Relaxed surfaces of CoNiNd2Si2 (P-4m2)

Miller indices refer to the conventional cell with roughly a = 4.0 Å, c = 7.0 Å. A slab's termination, or an adsorbate's site, needn't be the most stable one. Unless it was free, the lattice is the bulk crystal's, which may come from another functional.

A (001) slab (2 Co, 4 Nd, 2 Ni and 4 Si atoms, net moment 3.1 μB), relaxed in r2SCAN+rVV10:
12
Lattice="4.0863 0 0 0 4.0863 0 0 0 26.572" pbc="T T F"
Nd 0 2.043 7.751
Si 2.043 0 8.682
Co 0 0 9.862
Ni 2.043 2.043 9.859
Si 0 2.043 11.075
Nd 2.043 0 12.008
Nd 0 2.043 14.564
Si 2.043 0 15.497
Co 0 0 16.71
Ni 2.043 2.043 16.713
Si 0 2.043 17.89
Nd 2.043 0 18.822

A (111) slab (4 Co, 8 Nd, 4 Ni and 8 Si atoms, net moment 5.9 μB), relaxed in r2SCAN+rVV10:
24
Lattice="5.7788 0 0 2.8894 7.38 0 0 0 25.2152" pbc="T T F"
Si 1.442 0.681 7.943
Nd 4.322 1.342 8.062
Ni 3.045 6.349 8.828
Co 5.601 6.364 8.838
Nd 7.224 3.887 8.986
Si 4.336 4.557 9.514
Si 7.225 6.787 10.419
Nd 1.448 0.358 10.933
Co 2.902 5.117 11.294
Ni 5.772 5.134 11.299
Nd 4.347 2.573 11.735
Si 1.447 3.475 12.091
Si 4.336 5.629 13.124
Nd 7.236 6.531 13.48
Ni 2.882 3.97 13.916
Co 5.791 3.987 13.921
Nd 1.448 1.365 14.283
Si 4.335 2.317 14.796
Si 7.226 4.547 15.701
Nd 4.334 5.217 16.229
Co 2.712 2.74 16.377
Ni 5.934 2.755 16.387
Nd 4.322 0.382 17.153
Si 1.442 1.042 17.272

A (103) slab (6 Co, 12 Nd, 6 Ni and 12 Si atoms, net moment 8.4 μB), relaxed in r2SCAN+rVV10 with the first 18 atoms held:
36
Lattice="4.0863 0 0 0 14.014 0 0 0 28.5104" pbc="T T F"
Si 0 7.787 11.72
Co 0 10.156 11.78
Nd 2.043 5.549 11.896
Nd 0 12.975 12.654
Ni 2.043 8.369 12.77
Si 2.043 10.737 12.83
Si 0 4.213 13.7
Co 0 6.581 13.76
Nd 2.043 1.975 13.877
Nd 0 9.401 14.634
Ni 2.043 4.794 14.75
Si 2.043 7.163 14.81
Si 0 0.638 15.68
Co 0 3.007 15.74
Nd 2.043 12.414 15.857
Nd 0 5.827 16.614
Ni 2.043 1.22 16.73
Si 2.043 3.589 16.79
Si 0 0.796 7.831
Nd 2.043 12.589 7.898
Ni 2.043 1.111 8.789
Si 0 11.321 9.753
Nd 2.043 9.089 9.916
Co 0 13.65 9.855
Nd 0 2.515 10.315
Ni 2.043 11.905 10.789
Si 2.043 0.272 10.898
Si 0 11.112 17.613
Co 0 13.487 17.723
Nd 2.043 8.856 18.262
Nd 0 2.29 18.599
Ni 2.043 11.756 18.667
Si 2.043 0.061 18.762
Co 0 10.322 19.706
Nd 0 12.774 20.614
Si 2.043 10.52 20.686

A (201) slab (6 Co, 12 Nd, 6 Ni and 12 Si atoms, net moment 4.8 μB), relaxed in r2SCAN+rVV10 with the first 14 atoms held:
36
Lattice="4.0863 0 0 0 14.1831 0 0 0 27.9506" pbc="T T F"
Ni 2.043 4.737 12.019
Co 0 11.829 12.019
Si 2.043 12.978 12.365
Nd 0 6.777 12.633
Nd 2.043 2.108 13.361
Si 0 10.091 13.629
Co 0 4.148 13.975
Ni 2.043 11.24 13.975
Si 2.043 5.298 14.321
Nd 0 13.28 14.589
Nd 2.043 8.611 15.318
Si 0 2.41 15.586
Ni 2.043 3.56 15.932
Co 0 10.651 15.932
Si 0 5.027 7.821
Ni 2.043 5.877 8.315
Nd 0 7.935 8.604
Nd 2.043 3.331 9.363
Si 0 11.171 9.758
Co 0 5.398 10.116
Ni 2.043 12.107 10.251
Nd 0 0.005 10.417
Si 2.043 6.559 10.45
Nd 2.043 9.669 11.41
Si 0 3.596 11.642
Si 2.043 11.796 16.308
Nd 0 5.681 16.564
Si 0 8.841 17.487
Nd 2.043 1.241 17.604
Co 0 3.267 17.675
Ni 2.043 10.011 17.839
Si 2.043 4.154 18.237
Nd 0 12.042 18.597
Nd 2.043 7.507 19.38
Co 0 9.569 19.579
Si 2.043 10.337 20.185

A (302) slab (9 Co, 18 Nd, 9 Ni and 18 Si atoms, net moment 6.9 μB), relaxed in r2SCAN+rVV10 with the first 24 atoms held:
54
Lattice="4.0863 0 0 0 21.9507 0 0 0 28.4233" pbc="T T F"
Nd 2.043 9.107 11.838
Si 2.043 20.022 11.814
Ni 2.043 4.021 11.999
Co 0 11.084 12.631
Nd 0 5.998 12.793
Si 0 17.033 12.817
Nd 2.043 1.283 13.102
Si 2.043 12.198 13.078
Ni 2.043 18.147 13.264
Co 0 3.26 13.896
Si 0 9.209 14.081
Nd 0 20.125 14.057
Si 2.043 4.374 14.342
Nd 2.043 15.409 14.367
Ni 2.043 10.323 14.528
Co 0 17.387 15.16
Si 0 1.385 15.345
Nd 0 12.301 15.321
Nd 2.043 7.585 15.631
Si 2.043 18.501 15.607
Ni 2.043 2.499 15.792
Co 0 9.563 16.424
Nd 0 4.477 16.585
Si 0 15.512 16.609
Si 0 4.724 7.839
Ni 2.043 5.524 8.419
Nd 0 7.54 8.905
Si 0 18.645 9.081
Nd 2.043 2.904 9.214
Ni 2.043 19.456 9.643
Nd 0 21.518 10.094
Co 0 4.866 10.168
Si 0 10.7 10.291
Nd 2.043 16.891 10.521
Si 2.043 5.999 10.611
Ni 2.043 11.59 10.873
Nd 0 13.612 11.281
Co 0 18.915 11.394
Si 0 2.914 11.511
Si 2.043 10.667 16.91
Ni 2.043 16.637 17.016
Nd 2.043 0.022 17.256
Co 0 2.035 17.514
Si 0 7.599 17.801
Nd 0 18.638 17.9
Si 2.043 2.854 18.156
Ni 2.043 8.731 18.265
Nd 2.043 14.072 18.434
Co 0 16.139 18.733
Nd 0 10.669 19.222
Si 2.043 16.863 19.385
Nd 2.043 6.077 19.545
Co 0 8.096 19.957
Si 2.043 8.805 20.634

A (102) slab (4 Co, 8 Nd, 4 Ni and 8 Si atoms, net moment 5.3 μB), relaxed in r2SCAN+rVV10 with the first 8 atoms held:
24
Lattice="4.0863 0 0 0 10.6257 0 0 0 26.5066" pbc="T T F"
Ni 2.043 10.251 11.295
Co 0 8.68 12.6
Nd 0 0.987 12.933
Si 0 6.342 12.983
Si 2.043 9.447 13.524
Nd 2.043 4.176 13.573
Ni 2.043 7.109 13.906
Co 0 5.537 15.212
Si 0 1.904 7.846
Nd 2.043 10.354 8.322
Ni 2.043 2.389 8.734
Co 0 1.161 10.046
Nd 0 4.061 9.972
Si 0 9.485 10.395
Si 2.043 1.968 10.963
Nd 2.043 7.309 10.951
Si 0 3.2 15.546
Nd 0 8.485 15.554
Si 2.043 6.308 16.111
Ni 2.043 4.02 16.467
Nd 2.043 1.103 16.614
Co 0 2.815 17.751
Nd 0 5.408 18.187
Si 2.043 3.198 18.676

A (203) slab (7 Co, 14 Nd, 7 Ni and 14 Si atoms, net moment 7.9 μB), relaxed in r2SCAN+rVV10 with the first 16 atoms held:
42
Lattice="4.0863 0 0 0 18.2959 0 0 0 27.7452" pbc="T T F"
Nd 2.043 16.28 11.687
Si 0 7.822 12.31
Si 2.043 10.973 12.402
Nd 0 2.516 13.025
Ni 2.043 8.713 13.114
Co 0 17.861 13.114
Nd 2.043 5.763 13.203
Si 0 15.601 13.827
Si 2.043 0.456 13.918
Nd 0 10.295 14.542
Co 0 7.344 14.631
Ni 2.043 16.492 14.631
Nd 2.043 13.542 14.72
Si 0 5.084 15.343
Si 2.043 8.235 15.435
Nd 0 18.074 16.059
Si 0 2.711 7.863
Nd 2.043 0.621 8.639
Ni 2.043 3.314 8.683
Si 0 10.566 9.349
Nd 0 5.134 9.701
Co 0 2.28 10.142
Nd 2.043 8.445 10.114
Ni 2.043 11.144 10.155
Si 0 0.048 10.816
Si 2.043 3.193 10.943
Nd 0 12.952 11.183
Ni 2.043 0.926 11.61
Co 0 10.065 11.631
Ni 2.043 6.004 16.115
Co 0 15.132 16.137
Nd 2.043 3.117 16.635
Si 0 12.858 16.799
Si 2.043 16.01 16.93
Co 0 4.962 17.565
Nd 0 7.59 17.631
Ni 2.043 13.794 17.599
Nd 2.043 10.925 18.124
Si 2.043 5.443 18.425
Co 0 12.772 19.033
Nd 0 15.4 19.11
Si 2.043 13.275 19.898
